Relaxed structures from a DFT study of these cases:
- a single Ir adatom on bare TiC(100)
- a 2-atom Ir cluster on bare TiC(100)
- a 3-atom Ir cluster on bare TiC(100)
- a 4-atom Ir cluster on bare TiC(100)
- a 5-atom Ir cluster on bare TiC(100)
- a 6-atom Ir cluster on bare TiC(100)

They can include metastable forms and reference structures, such as a clean host or a free molecule. Learned potentials proposed many of the starting structures, and made any amorphous part.

A slab (C52Ir2Ti52, net moment 1.3 μB), relaxed in RPBE with the first 52 atoms held:
106
Lattice="11.0156 0 0 0 11.0156 0 0 0 25" pbc="T T F"
C 0 0 2
Ti 2.118 0.424 2
C 4.237 0.847 2
Ti 6.355 1.271 2
C 8.474 1.695 2
Ti 10.592 2.118 2
C 1.695 2.542 2
Ti 3.813 2.966 2
C 5.932 3.389 2
Ti 8.05 3.813 2
C 10.168 4.237 2
Ti 1.271 4.66 2
C 3.389 5.084 2
Ti 5.508 5.508 2
C 7.626 5.932 2
Ti 9.745 6.355 2
C 0.847 6.779 2
Ti 2.966 7.202 2
C 5.084 7.626 2
Ti 7.202 8.05 2
C 9.321 8.474 2
Ti 0.424 8.897 2
C 2.542 9.321 2
Ti 4.66 9.745 2
C 6.779 10.168 2
Ti 8.897 10.592 2
Ti 0 0 4.16
C 2.118 0.424 4.16
Ti 4.237 0.847 4.16
C 6.355 1.271 4.16
Ti 8.474 1.695 4.16
C 10.592 2.118 4.16
Ti 1.695 2.542 4.16
C 3.813 2.966 4.16
Ti 5.932 3.389 4.16
C 8.05 3.813 4.16
Ti 10.168 4.237 4.16
C 1.271 4.66 4.16
Ti 3.389 5.084 4.16
C 5.508 5.508 4.16
Ti 7.626 5.932 4.16
C 9.745 6.355 4.16
Ti 0.847 6.779 4.16
C 2.966 7.202 4.16
Ti 5.084 7.626 4.16
C 7.202 8.05 4.16
Ti 9.321 8.474 4.16
C 0.424 8.897 4.16
Ti 2.542 9.321 4.16
C 4.66 9.745 4.16
Ti 6.779 10.168 4.16
C 8.897 10.592 4.16
C 0.007 0 6.347
Ti 2.131 0.415 6.336
Ti 6.358 1.286 6.312
C 8.482 1.709 6.338
Ti 10.6 2.123 6.316
C 1.696 2.538 6.345
Ti 3.809 2.96 6.316
C 5.931 3.389 6.341
Ti 8.053 3.819 6.316
C 10.166 4.241 6.345
Ti 1.263 4.655 6.316
C 3.381 5.07 6.338
Ti 5.505 5.493 6.312
Ti 9.732 6.364 6.336
C 0.84 6.779 6.347
Ti 2.946 7.194 6.314
C 5.084 7.628 6.343
Ti 7.191 8.059 6.32
Ti 0.424 8.897 6.322
Ti 4.671 9.736 6.321
C 6.779 10.166 6.343
Ti 8.916 10.6 6.314
C 4.244 0.835 6.37
C 7.619 5.944 6.37
C 9.313 8.478 6.373
C 2.55 9.316 6.373
Ti 8.504 1.737 8.435
Ti 1.691 2.536 8.45
Ti 5.931 3.389 8.447
Ti 10.172 4.243 8.45
Ti 3.359 5.042 8.435
Ti 4.983 7.481 8.437
Ti 6.88 10.313 8.437
Ti 0.014 0.014 8.45
Ti 4.245 0.876 8.481
Ti 7.618 5.903 8.481
Ti 0.833 6.765 8.45
Ti 9.351 8.494 8.486
Ti 2.512 9.3 8.486
C 2.129 0.417 8.576
C 6.381 1.313 8.551
C 10.605 2.127 8.568
C 3.813 2.943 8.576
C 8.05 3.836 8.576
C 1.258 4.652 8.568
C 5.482 5.466 8.55
C 9.734 6.362 8.576
C 2.929 7.161 8.552
C 0.424 8.897 8.592
C 8.934 10.633 8.552
C 7.155 8.086 8.839
C 4.707 9.709 8.838
Ir 5.931 8.898 10.273
Ir 5.928 8.901 12.571

A slab (C52Ir2Ti52, net moment 1.1 μB), relaxed in PBEsol with the first 52 atoms held:
106
Lattice="11.0156 0 0 0 11.0156 0 0 0 25" pbc="T T F"
C 0 0 2
Ti 2.118 0.424 2
C 4.237 0.847 2
Ti 6.355 1.271 2
C 8.474 1.695 2
Ti 10.592 2.118 2
C 1.695 2.542 2
Ti 3.813 2.966 2
C 5.932 3.389 2
Ti 8.05 3.813 2
C 10.168 4.237 2
Ti 1.271 4.66 2
C 3.389 5.084 2
Ti 5.508 5.508 2
C 7.626 5.932 2
Ti 9.745 6.355 2
C 0.847 6.779 2
Ti 2.966 7.202 2
C 5.084 7.626 2
Ti 7.202 8.05 2
C 9.321 8.474 2
Ti 0.424 8.897 2
C 2.542 9.321 2
Ti 4.66 9.745 2
C 6.779 10.168 2
Ti 8.897 10.592 2
Ti 0 0 4.16
C 2.118 0.424 4.16
Ti 4.237 0.847 4.16
C 6.355 1.271 4.16
Ti 8.474 1.695 4.16
C 10.592 2.118 4.16
Ti 1.695 2.542 4.16
C 3.813 2.966 4.16
Ti 5.932 3.389 4.16
C 8.05 3.813 4.16
Ti 10.168 4.237 4.16
C 1.271 4.66 4.16
Ti 3.389 5.084 4.16
C 5.508 5.508 4.16
Ti 7.626 5.932 4.16
C 9.745 6.355 4.16
Ti 0.847 6.779 4.16
C 2.966 7.202 4.16
Ti 5.084 7.626 4.16
C 7.202 8.05 4.16
Ti 9.321 8.474 4.16
C 0.424 8.897 4.16
Ti 2.542 9.321 4.16
C 4.66 9.745 4.16
Ti 6.779 10.168 4.16
C 8.897 10.592 4.16
C 0.008 0.001 6.293
Ti 2.132 0.415 6.286
C 4.245 0.836 6.315
Ti 6.359 1.29 6.261
C 8.484 1.711 6.284
Ti 10.601 2.124 6.267
C 1.697 2.538 6.29
Ti 3.809 2.96 6.267
C 5.931 3.389 6.287
Ti 8.054 3.819 6.267
C 10.166 4.241 6.29
Ti 1.262 4.655 6.267
C 3.379 5.068 6.284
Ti 5.504 5.489 6.26
C 7.618 5.943 6.315
Ti 9.731 6.364 6.286
C 0.839 6.778 6.293
Ti 2.942 7.192 6.263
C 5.082 7.626 6.286
Ti 7.191 8.059 6.288
C 9.314 8.479 6.317
Ti 0.424 8.897 6.273
C 2.549 9.315 6.317
Ti 4.672 9.735 6.288
C 6.781 10.168 6.286
Ti 8.921 10.603 6.263
Ti 8.508 1.741 8.34
Ti 3.355 5.037 8.34
Ti 4.97 7.462 8.334
Ti 6.894 10.332 8.334
Ti 0.016 0.015 8.353
Ti 4.247 0.878 8.379
C 6.384 1.321 8.442
Ti 1.691 2.535 8.352
Ti 5.931 3.389 8.351
Ti 10.172 4.244 8.352
C 5.479 5.458 8.442
Ti 7.616 5.901 8.379
Ti 0.831 6.764 8.353
C 2.921 7.155 8.443
Ti 9.352 8.495 8.384
Ti 2.511 9.299 8.383
C 8.942 10.639 8.443
C 2.131 0.416 8.467
C 10.607 2.129 8.457
C 3.812 2.941 8.463
C 8.05 3.838 8.463
C 1.256 4.65 8.457
C 9.732 6.362 8.467
C 0.424 8.897 8.475
C 7.15 8.09 8.677
C 4.713 9.705 8.677
Ir 5.931 8.898 10.085
Ir 5.93 8.899 12.333

A slab (C52Ir3Ti52, net moment 1.1 μB), relaxed in r2SCAN+rVV10 with the first 52 atoms held:
107
Lattice="11.0156 0 0 0 11.0156 0 0 0 25" pbc="T T F"
C 0 0 2
Ti 2.118 0.424 2
C 4.237 0.847 2
Ti 6.355 1.271 2
C 8.474 1.695 2
Ti 10.592 2.118 2
C 1.695 2.542 2
Ti 3.813 2.966 2
C 5.932 3.389 2
Ti 8.05 3.813 2
C 10.168 4.237 2
Ti 1.271 4.66 2
C 3.389 5.084 2
Ti 5.508 5.508 2
C 7.626 5.932 2
Ti 9.745 6.355 2
C 0.847 6.779 2
Ti 2.966 7.202 2
C 5.084 7.626 2
Ti 7.202 8.05 2
C 9.321 8.474 2
Ti 0.424 8.897 2
C 2.542 9.321 2
Ti 4.66 9.745 2
C 6.779 10.168 2
Ti 8.897 10.592 2
Ti 0 0 4.16
C 2.118 0.424 4.16
Ti 4.237 0.847 4.16
C 6.355 1.271 4.16
Ti 8.474 1.695 4.16
C 10.592 2.118 4.16
Ti 1.695 2.542 4.16
C 3.813 2.966 4.16
Ti 5.932 3.389 4.16
C 8.05 3.813 4.16
Ti 10.168 4.237 4.16
C 1.271 4.66 4.16
Ti 3.389 5.084 4.16
C 5.508 5.508 4.16
Ti 7.626 5.932 4.16
C 9.745 6.355 4.16
Ti 0.847 6.779 4.16
C 2.966 7.202 4.16
Ti 5.084 7.626 4.16
C 7.202 8.05 4.16
Ti 9.321 8.474 4.16
C 0.424 8.897 4.16
Ti 2.542 9.321 4.16
C 4.66 9.745 4.16
Ti 6.779 10.168 4.16
C 8.897 10.592 4.16
C 11.009 0.001 6.316
Ti 2.096 0.441 6.311
C 4.22 0.851 6.342
Ti 6.338 1.263 6.284
C 8.467 1.688 6.319
Ti 10.592 2.118 6.328
C 1.701 2.549 6.319
Ti 3.83 2.974 6.284
C 5.949 3.386 6.341
Ti 8.072 3.796 6.311
C 10.175 4.236 6.316
Ti 1.292 4.683 6.273
C 3.405 5.098 6.309
Ti 5.528 5.503 6.3
C 7.635 5.916 6.337
Ti 9.744 6.363 6.277
C 0.857 6.79 6.304
Ti 2.977 7.212 6.282
C 5.084 7.626 6.316
Ti 7.192 8.041 6.282
C 9.311 8.462 6.304
Ti 0.425 8.889 6.277
C 2.533 9.337 6.337
Ti 4.64 9.749 6.3
C 6.763 10.155 6.309
Ti 8.876 10.57 6.273
Ti 4.24 0.852 8.427
Ti 8.343 1.554 8.4
Ti 1.825 2.682 8.4
Ti 5.928 3.384 8.427
Ti 10.254 4.397 8.394
Ti 3.429 5.134 8.384
Ti 7.633 5.946 8.423
Ti 0.876 6.814 8.38
Ti 5.084 7.626 8.394
Ti 9.292 8.439 8.38
Ti 2.535 9.306 8.423
Ti 6.739 10.119 8.384
Ti 10.93 10.856 8.394
C 6.31 1.23 8.5
C 3.858 3.007 8.5
C 1.323 4.724 8.475
C 5.535 5.507 8.506
C 9.767 6.383 8.484
C 2.976 7.231 8.504
C 7.192 8.021 8.504
C 0.401 8.869 8.484
C 4.634 9.746 8.506
C 8.846 10.528 8.475
C 10.592 2.118 8.637
C 2.032 0.482 8.73
C 8.136 3.754 8.73
Ir 0.649 1.409 10.176
Ir 9.519 2.828 10.176
Ir 10.593 2.119 12.296

A slab (C52Ir3Ti52), relaxed in r2SCAN+rVV10 with the first 52 atoms held:
107
Lattice="11.0156 0 0 0 11.0156 0 0 0 25" pbc="T T F"
C 0 0 2
Ti 2.118 0.424 2
C 4.237 0.847 2
Ti 6.355 1.271 2
C 8.474 1.695 2
Ti 10.592 2.118 2
C 1.695 2.542 2
Ti 3.813 2.966 2
C 5.932 3.389 2
Ti 8.05 3.813 2
C 10.168 4.237 2
Ti 1.271 4.66 2
C 3.389 5.084 2
Ti 5.508 5.508 2
C 7.626 5.932 2
Ti 9.745 6.355 2
C 0.847 6.779 2
Ti 2.966 7.202 2
C 5.084 7.626 2
Ti 7.202 8.05 2
C 9.321 8.474 2
Ti 0.424 8.897 2
C 2.542 9.321 2
Ti 4.66 9.745 2
C 6.779 10.168 2
Ti 8.897 10.592 2
Ti 0 0 4.16
C 2.118 0.424 4.16
Ti 4.237 0.847 4.16
C 6.355 1.271 4.16
Ti 8.474 1.695 4.16
C 10.592 2.118 4.16
Ti 1.695 2.542 4.16
C 3.813 2.966 4.16
Ti 5.932 3.389 4.16
C 8.05 3.813 4.16
Ti 10.168 4.237 4.16
C 1.271 4.66 4.16
Ti 3.389 5.084 4.16
C 5.508 5.508 4.16
Ti 7.626 5.932 4.16
C 9.745 6.355 4.16
Ti 0.847 6.779 4.16
C 2.966 7.202 4.16
Ti 5.084 7.626 4.16
C 7.202 8.05 4.16
Ti 9.321 8.474 4.16
C 0.424 8.897 4.16
Ti 2.542 9.321 4.16
C 4.66 9.745 4.16
Ti 6.779 10.168 4.16
C 8.897 10.592 4.16
C 0 0 6.312
Ti 2.115 0.423 6.281
C 4.235 0.844 6.31
Ti 6.354 1.273 6.291
C 8.473 1.696 6.33
Ti 10.59 2.117 6.292
C 1.69 2.534 6.313
Ti 3.81 2.961 6.29
C 5.929 3.377 6.321
Ti 8.043 3.816 6.325
C 10.167 4.236 6.333
Ti 1.274 4.66 6.292
C 3.377 5.075 6.323
Ti 5.508 5.508 6.333
C 7.639 5.94 6.323
Ti 9.741 6.356 6.292
C 0.848 6.78 6.333
Ti 2.972 7.199 6.324
C 5.087 7.638 6.321
Ti 7.206 8.055 6.29
C 9.325 8.482 6.313
Ti 0.426 8.899 6.292
C 2.542 9.32 6.33
Ti 4.662 9.742 6.291
C 6.781 10.171 6.31
Ti 8.901 10.592 6.281
Ti 0 0 8.389
Ti 4.227 0.827 8.384
Ti 8.49 1.636 8.406
Ti 1.683 2.508 8.389
Ti 5.877 3.295 8.449
Ti 10.223 4.233 8.408
Ti 3.327 4.996 8.45
C 5.508 5.508 8.374
Ti 7.688 6.02 8.45
Ti 0.792 6.783 8.408
Ti 5.139 7.721 8.449
Ti 9.333 8.508 8.389
Ti 2.526 9.379 8.406
Ti 6.788 10.188 8.384
C 2.11 0.408 8.491
C 6.338 1.25 8.485
C 10.592 2.107 8.508
C 3.781 2.918 8.483
C 8.077 3.794 8.523
C 1.25 4.623 8.489
C 9.766 6.393 8.489
C 2.939 7.221 8.523
C 7.234 8.097 8.483
C 0.424 8.909 8.508
C 4.678 9.766 8.485
C 8.905 10.608 8.491
Ir 5.508 5.508 10.231
Ir 7.598 4.119 10.31
Ir 3.417 6.897 10.31

A slab (C52Ir3Ti52, net moment 2.3 μB), relaxed in r2SCAN+rVV10 with the first 52 atoms held:
107
Lattice="11.0156 0 0 0 11.0156 0 0 0 25" pbc="T T F"
C 0 0 2
Ti 2.118 0.424 2
C 4.237 0.847 2
Ti 6.355 1.271 2
C 8.474 1.695 2
Ti 10.592 2.118 2
C 1.695 2.542 2
Ti 3.813 2.966 2
C 5.932 3.389 2
Ti 8.05 3.813 2
C 10.168 4.237 2
Ti 1.271 4.66 2
C 3.389 5.084 2
Ti 5.508 5.508 2
C 7.626 5.932 2
Ti 9.745 6.355 2
C 0.847 6.779 2
Ti 2.966 7.202 2
C 5.084 7.626 2
Ti 7.202 8.05 2
C 9.321 8.474 2
Ti 0.424 8.897 2
C 2.542 9.321 2
Ti 4.66 9.745 2
C 6.779 10.168 2
Ti 8.897 10.592 2
Ti 0 0 4.16
C 2.118 0.424 4.16
Ti 4.237 0.847 4.16
C 6.355 1.271 4.16
Ti 8.474 1.695 4.16
C 10.592 2.118 4.16
Ti 1.695 2.542 4.16
C 3.813 2.966 4.16
Ti 5.932 3.389 4.16
C 8.05 3.813 4.16
Ti 10.168 4.237 4.16
C 1.271 4.66 4.16
Ti 3.389 5.084 4.16
C 5.508 5.508 4.16
Ti 7.626 5.932 4.16
C 9.745 6.355 4.16
Ti 0.847 6.779 4.16
C 2.966 7.202 4.16
Ti 5.084 7.626 4.16
C 7.202 8.05 4.16
Ti 9.321 8.474 4.16
C 0.424 8.897 4.16
Ti 2.542 9.321 4.16
C 4.66 9.745 4.16
Ti 6.779 10.168 4.16
C 8.897 10.592 4.16
Ti 10.592 2.118 6.249
C 11.005 0.015 6.333
Ti 2.094 0.442 6.337
C 4.229 0.85 6.337
Ti 6.34 1.263 6.284
C 8.485 1.69 6.334
C 1.683 2.547 6.334
Ti 3.829 2.974 6.284
C 5.939 3.386 6.337
Ti 8.074 3.795 6.337
C 10.178 4.222 6.333
Ti 1.283 4.672 6.287
C 3.401 5.095 6.31
Ti 5.52 5.507 6.296
C 7.632 5.922 6.333
Ti 9.743 6.364 6.28
C 0.853 6.79 6.307
Ti 2.973 7.21 6.284
C 5.084 7.626 6.312
Ti 7.195 8.042 6.284
C 9.315 8.462 6.307
Ti 0.425 8.888 6.28
C 2.536 9.331 6.333
Ti 4.648 9.745 6.296
C 6.768 10.157 6.31
Ti 8.885 10.58 6.287
Ti 4.25 0.842 8.414
Ti 8.351 1.556 8.426
Ti 1.818 2.681 8.426
Ti 5.918 3.395 8.414
Ti 10.25 4.394 8.421
Ti 3.421 5.132 8.384
Ti 7.619 5.95 8.41
Ti 0.875 6.81 8.384
Ti 5.084 7.626 8.391
Ti 9.293 8.443 8.384
Ti 2.549 9.302 8.41
Ti 6.747 10.12 8.384
Ti 10.934 10.859 8.421
C 6.332 1.231 8.501
C 3.836 3.006 8.501
C 1.315 4.723 8.482
C 5.521 5.513 8.497
C 9.771 6.371 8.491
C 2.977 7.226 8.497
C 7.192 8.026 8.497
C 0.397 8.881 8.491
C 4.647 9.74 8.498
C 8.853 10.53 8.482
C 2.109 0.433 8.628
C 8.059 3.804 8.628
C 10.591 2.118 9.15
Ir 0.973 1.192 10.23
Ir 9.195 3.045 10.23
Ir 10.592 2.119 11.95

A slab (C52Ir3Ti52), relaxed in RPBE with the first 52 atoms held:
107
Lattice="11.0156 0 0 0 11.0156 0 0 0 25" pbc="T T F"
C 0 0 2
Ti 2.118 0.424 2
C 4.237 0.847 2
Ti 6.355 1.271 2
C 8.474 1.695 2
Ti 10.592 2.118 2
C 1.695 2.542 2
Ti 3.813 2.966 2
C 5.932 3.389 2
Ti 8.05 3.813 2
C 10.168 4.237 2
Ti 1.271 4.66 2
C 3.389 5.084 2
Ti 5.508 5.508 2
C 7.626 5.932 2
Ti 9.745 6.355 2
C 0.847 6.779 2
Ti 2.966 7.202 2
C 5.084 7.626 2
Ti 7.202 8.05 2
C 9.321 8.474 2
Ti 0.424 8.897 2
C 2.542 9.321 2
Ti 4.66 9.745 2
C 6.779 10.168 2
Ti 8.897 10.592 2
Ti 0 0 4.16
C 2.118 0.424 4.16
Ti 4.237 0.847 4.16
C 6.355 1.271 4.16
Ti 8.474 1.695 4.16
C 10.592 2.118 4.16
Ti 1.695 2.542 4.16
C 3.813 2.966 4.16
Ti 5.932 3.389 4.16
C 8.05 3.813 4.16
Ti 10.168 4.237 4.16
C 1.271 4.66 4.16
Ti 3.389 5.084 4.16
C 5.508 5.508 4.16
Ti 7.626 5.932 4.16
C 9.745 6.355 4.16
Ti 0.847 6.779 4.16
C 2.966 7.202 4.16
Ti 5.084 7.626 4.16
C 7.202 8.05 4.16
Ti 9.321 8.474 4.16
C 0.424 8.897 4.16
Ti 2.542 9.321 4.16
C 4.66 9.745 4.16
Ti 6.779 10.168 4.16
C 8.897 10.592 4.16
C 0 0 6.338
Ti 2.115 0.423 6.306
C 4.235 0.845 6.336
Ti 6.354 1.273 6.317
Ti 10.589 2.117 6.316
C 1.69 2.534 6.339
Ti 3.809 2.962 6.317
Ti 1.274 4.66 6.318
Ti 9.742 6.356 6.318
Ti 7.206 8.054 6.317
C 9.325 8.481 6.339
Ti 0.427 8.899 6.316
Ti 4.662 9.742 6.317
C 6.78 10.171 6.336
Ti 8.901 10.593 6.306
C 8.473 1.696 6.357
C 5.93 3.38 6.353
Ti 8.043 3.816 6.354
C 10.166 4.236 6.36
C 3.379 5.077 6.356
Ti 5.508 5.508 6.367
C 7.637 5.938 6.356
C 0.85 6.78 6.36
Ti 2.973 7.199 6.354
C 5.086 7.635 6.353
C 2.543 9.319 6.357
Ti 0 0 8.439
Ti 4.227 0.828 8.433
Ti 1.682 2.509 8.439
Ti 9.334 8.507 8.439
Ti 6.789 10.187 8.433
Ti 8.489 1.635 8.458
Ti 5.878 3.296 8.508
Ti 10.223 4.232 8.458
Ti 3.329 4.998 8.509
C 5.508 5.508 8.451
Ti 7.687 6.018 8.509
Ti 0.793 6.783 8.458
Ti 5.138 7.719 8.508
Ti 2.527 9.381 8.458
C 2.11 0.41 8.562
C 6.339 1.248 8.553
C 10.593 2.106 8.578
C 3.78 2.917 8.551
C 8.078 3.792 8.611
C 1.25 4.624 8.558
C 9.766 6.391 8.557
C 2.938 7.224 8.611
C 7.235 8.098 8.551
C 0.423 8.909 8.578
C 4.676 9.768 8.553
C 8.906 10.606 8.562
Ir 5.508 5.508 10.333
Ir 7.614 4.111 10.426
Ir 3.401 6.905 10.425

A slab (C52Ir3Ti52), relaxed in PBEsol with the first 52 atoms held:
107
Lattice="11.0156 0 0 0 11.0156 0 0 0 25" pbc="T T F"
C 0 0 2
Ti 2.118 0.424 2
C 4.237 0.847 2
Ti 6.355 1.271 2
C 8.474 1.695 2
Ti 10.592 2.118 2
C 1.695 2.542 2
Ti 3.813 2.966 2
C 5.932 3.389 2
Ti 8.05 3.813 2
C 10.168 4.237 2
Ti 1.271 4.66 2
C 3.389 5.084 2
Ti 5.508 5.508 2
C 7.626 5.932 2
Ti 9.745 6.355 2
C 0.847 6.779 2
Ti 2.966 7.202 2
C 5.084 7.626 2
Ti 7.202 8.05 2
C 9.321 8.474 2
Ti 0.424 8.897 2
C 2.542 9.321 2
Ti 4.66 9.745 2
C 6.779 10.168 2
Ti 8.897 10.592 2
Ti 0 0 4.16
C 2.118 0.424 4.16
Ti 4.237 0.847 4.16
C 6.355 1.271 4.16
Ti 8.474 1.695 4.16
C 10.592 2.118 4.16
Ti 1.695 2.542 4.16
C 3.813 2.966 4.16
Ti 5.932 3.389 4.16
C 8.05 3.813 4.16
Ti 10.168 4.237 4.16
C 1.271 4.66 4.16
Ti 3.389 5.084 4.16
C 5.508 5.508 4.16
Ti 7.626 5.932 4.16
C 9.745 6.355 4.16
Ti 0.847 6.779 4.16
C 2.966 7.202 4.16
Ti 5.084 7.626 4.16
C 7.202 8.05 4.16
Ti 9.321 8.474 4.16
C 0.424 8.897 4.16
Ti 2.542 9.321 4.16
C 4.66 9.745 4.16
Ti 6.779 10.168 4.16
C 8.897 10.592 4.16
C 0 0 6.286
Ti 2.115 0.423 6.261
C 4.235 0.845 6.285
Ti 6.354 1.272 6.269
C 8.473 1.695 6.304
Ti 10.59 2.116 6.27
C 1.69 2.534 6.287
Ti 3.809 2.96 6.268
C 5.929 3.378 6.297
Ti 8.045 3.815 6.301
C 10.167 4.236 6.306
Ti 1.273 4.659 6.27
C 3.377 5.075 6.3
Ti 5.508 5.508 6.303
C 7.638 5.94 6.3
Ti 9.742 6.357 6.27
C 0.848 6.78 6.306
Ti 2.971 7.201 6.301
C 5.087 7.638 6.297
Ti 7.207 8.056 6.268
C 9.325 8.482 6.287
Ti 0.426 8.899 6.27
C 2.543 9.321 6.304
Ti 4.662 9.743 6.269
C 6.78 10.171 6.285
Ti 8.901 10.593 6.261
Ti 0 0 8.345
Ti 4.227 0.828 8.342
Ti 1.682 2.509 8.346
C 5.508 5.508 8.332
Ti 9.334 8.507 8.346
Ti 6.789 10.187 8.342
C 6.338 1.248 8.449
Ti 8.489 1.636 8.363
C 3.78 2.916 8.445
Ti 5.876 3.296 8.405
Ti 10.222 4.233 8.364
Ti 3.328 4.996 8.405
Ti 7.687 6.02 8.405
Ti 0.794 6.783 8.364
Ti 5.14 7.72 8.405
C 7.236 8.099 8.445
Ti 2.526 9.38 8.363
C 4.677 9.768 8.449
C 2.11 0.409 8.455
C 10.593 2.106 8.47
C 8.082 3.79 8.482
C 1.25 4.623 8.453
C 9.766 6.392 8.453
C 2.934 7.226 8.482
C 0.423 8.909 8.47
C 8.906 10.607 8.455
Ir 5.508 5.508 10.185
Ir 7.586 4.127 10.257
Ir 3.43 6.889 10.257

A slab (C52Ir3Ti52, net moment 2 μB), relaxed in RPBE with the first 52 atoms held:
107
Lattice="11.0156 0 0 0 11.0156 0 0 0 25" pbc="T T F"
C 0 0 2
Ti 2.118 0.424 2
C 4.237 0.847 2
Ti 6.355 1.271 2
C 8.474 1.695 2
Ti 10.592 2.118 2
C 1.695 2.542 2
Ti 3.813 2.966 2
C 5.932 3.389 2
Ti 8.05 3.813 2
C 10.168 4.237 2
Ti 1.271 4.66 2
C 3.389 5.084 2
Ti 5.508 5.508 2
C 7.626 5.932 2
Ti 9.745 6.355 2
C 0.847 6.779 2
Ti 2.966 7.202 2
C 5.084 7.626 2
Ti 7.202 8.05 2
C 9.321 8.474 2
Ti 0.424 8.897 2
C 2.542 9.321 2
Ti 4.66 9.745 2
C 6.779 10.168 2
Ti 8.897 10.592 2
Ti 0 0 4.16
C 2.118 0.424 4.16
Ti 4.237 0.847 4.16
C 6.355 1.271 4.16
Ti 8.474 1.695 4.16
C 10.592 2.118 4.16
Ti 1.695 2.542 4.16
C 3.813 2.966 4.16
Ti 5.932 3.389 4.16
C 8.05 3.813 4.16
Ti 10.168 4.237 4.16
C 1.271 4.66 4.16
Ti 3.389 5.084 4.16
C 5.508 5.508 4.16
Ti 7.626 5.932 4.16
C 9.745 6.355 4.16
Ti 0.847 6.779 4.16
C 2.966 7.202 4.16
Ti 5.084 7.626 4.16
C 7.202 8.05 4.16
Ti 9.321 8.474 4.16
C 0.424 8.897 4.16
Ti 2.542 9.321 4.16
C 4.66 9.745 4.16
Ti 6.779 10.168 4.16
C 8.897 10.592 4.16
Ti 6.342 1.265 6.315
Ti 10.592 2.118 6.258
Ti 3.827 2.972 6.314
Ti 1.281 4.669 6.318
C 3.4 5.093 6.339
Ti 5.521 5.506 6.324
Ti 9.744 6.362 6.309
C 0.852 6.789 6.336
Ti 2.972 7.21 6.311
C 5.084 7.626 6.34
Ti 7.196 8.043 6.311
C 9.316 8.464 6.336
Ti 0.424 8.891 6.309
Ti 4.647 9.746 6.324
C 6.768 10.159 6.339
Ti 8.887 10.584 6.318
C 11.007 0.014 6.364
Ti 2.094 0.441 6.364
C 4.228 0.85 6.368
C 8.485 1.691 6.366
C 1.683 2.546 6.366
C 5.941 3.386 6.367
Ti 8.074 3.795 6.364
C 10.177 4.222 6.364
C 7.633 5.921 6.363
C 2.536 9.331 6.363
Ti 3.419 5.128 8.436
Ti 0.872 6.807 8.434
Ti 5.084 7.626 8.445
Ti 9.296 8.446 8.434
Ti 6.749 10.124 8.436
Ti 4.25 0.842 8.469
Ti 8.357 1.571 8.489
Ti 1.811 2.665 8.489
Ti 5.918 3.394 8.469
Ti 10.239 4.381 8.483
Ti 7.622 5.95 8.466
Ti 2.547 9.302 8.466
Ti 10.945 10.871 8.483
C 6.335 1.233 8.573
C 3.834 3.004 8.573
C 1.311 4.716 8.551
C 5.521 5.512 8.569
C 9.771 6.37 8.56
C 2.976 7.224 8.569
C 7.192 8.028 8.569
C 0.397 8.883 8.56
C 4.647 9.74 8.569
C 8.857 10.536 8.551
C 2.103 0.436 8.725
C 8.066 3.801 8.725
C 10.592 2.118 9.324
Ir 0.972 1.192 10.372
Ir 9.196 3.045 10.372
Ir 10.592 2.119 12.15

A slab (C52Ir3Ti52, net moment 1.5 μB), relaxed in PBEsol with the first 52 atoms held:
107
Lattice="11.0156 0 0 0 11.0156 0 0 0 25" pbc="T T F"
C 0 0 2
Ti 2.118 0.424 2
C 4.237 0.847 2
Ti 6.355 1.271 2
C 8.474 1.695 2
Ti 10.592 2.118 2
C 1.695 2.542 2
Ti 3.813 2.966 2
C 5.932 3.389 2
Ti 8.05 3.813 2
C 10.168 4.237 2
Ti 1.271 4.66 2
C 3.389 5.084 2
Ti 5.508 5.508 2
C 7.626 5.932 2
Ti 9.745 6.355 2
C 0.847 6.779 2
Ti 2.966 7.202 2
C 5.084 7.626 2
Ti 7.202 8.05 2
C 9.321 8.474 2
Ti 0.424 8.897 2
C 2.542 9.321 2
Ti 4.66 9.745 2
C 6.779 10.168 2
Ti 8.897 10.592 2
Ti 0 0 4.16
C 2.118 0.424 4.16
Ti 4.237 0.847 4.16
C 6.355 1.271 4.16
Ti 8.474 1.695 4.16
C 10.592 2.118 4.16
Ti 1.695 2.542 4.16
C 3.813 2.966 4.16
Ti 5.932 3.389 4.16
C 8.05 3.813 4.16
Ti 10.168 4.237 4.16
C 1.271 4.66 4.16
Ti 3.389 5.084 4.16
C 5.508 5.508 4.16
Ti 7.626 5.932 4.16
C 9.745 6.355 4.16
Ti 0.847 6.779 4.16
C 2.966 7.202 4.16
Ti 5.084 7.626 4.16
C 7.202 8.05 4.16
Ti 9.321 8.474 4.16
C 0.424 8.897 4.16
Ti 2.542 9.321 4.16
C 4.66 9.745 4.16
Ti 6.779 10.168 4.16
C 8.897 10.592 4.16
Ti 10.592 2.118 6.236
C 11.005 0.012 6.305
Ti 2.094 0.441 6.316
C 4.228 0.85 6.311
Ti 6.338 1.262 6.263
C 8.483 1.689 6.307
C 1.685 2.548 6.307
Ti 3.831 2.974 6.263
C 5.94 3.386 6.311
Ti 8.074 3.796 6.317
C 10.179 4.224 6.305
Ti 1.285 4.674 6.264
C 3.402 5.096 6.285
Ti 5.522 5.507 6.274
C 7.633 5.923 6.307
Ti 9.744 6.365 6.258
C 0.853 6.79 6.282
Ti 2.973 7.21 6.263
C 5.084 7.626 6.287
Ti 7.195 8.042 6.263
C 9.315 8.462 6.282
Ti 0.424 8.887 6.258
C 2.535 9.33 6.307
Ti 4.646 9.745 6.274
C 6.766 10.157 6.285
Ti 8.883 10.578 6.264
Ti 3.424 5.132 8.341
Ti 0.875 6.809 8.34
Ti 5.084 7.626 8.348
Ti 9.293 8.443 8.34
Ti 6.744 10.12 8.341
Ti 4.248 0.844 8.371
Ti 8.35 1.552 8.38
Ti 1.819 2.684 8.38
Ti 5.92 3.393 8.371
Ti 10.254 4.394 8.375
C 1.322 4.73 8.442
Ti 7.624 5.951 8.368
Ti 2.544 9.301 8.368
C 8.846 10.522 8.442
Ti 10.93 10.858 8.375
C 6.329 1.226 8.461
C 3.84 3.01 8.461
C 5.525 5.513 8.46
C 9.774 6.375 8.451
C 2.979 7.227 8.458
C 7.189 8.025 8.458
C 0.395 8.878 8.451
C 4.644 9.739 8.46
C 2.106 0.433 8.593
C 8.063 3.803 8.593
C 10.592 2.118 9.105
Ir 0.969 1.195 10.165
Ir 9.199 3.042 10.165
Ir 10.592 2.119 11.878
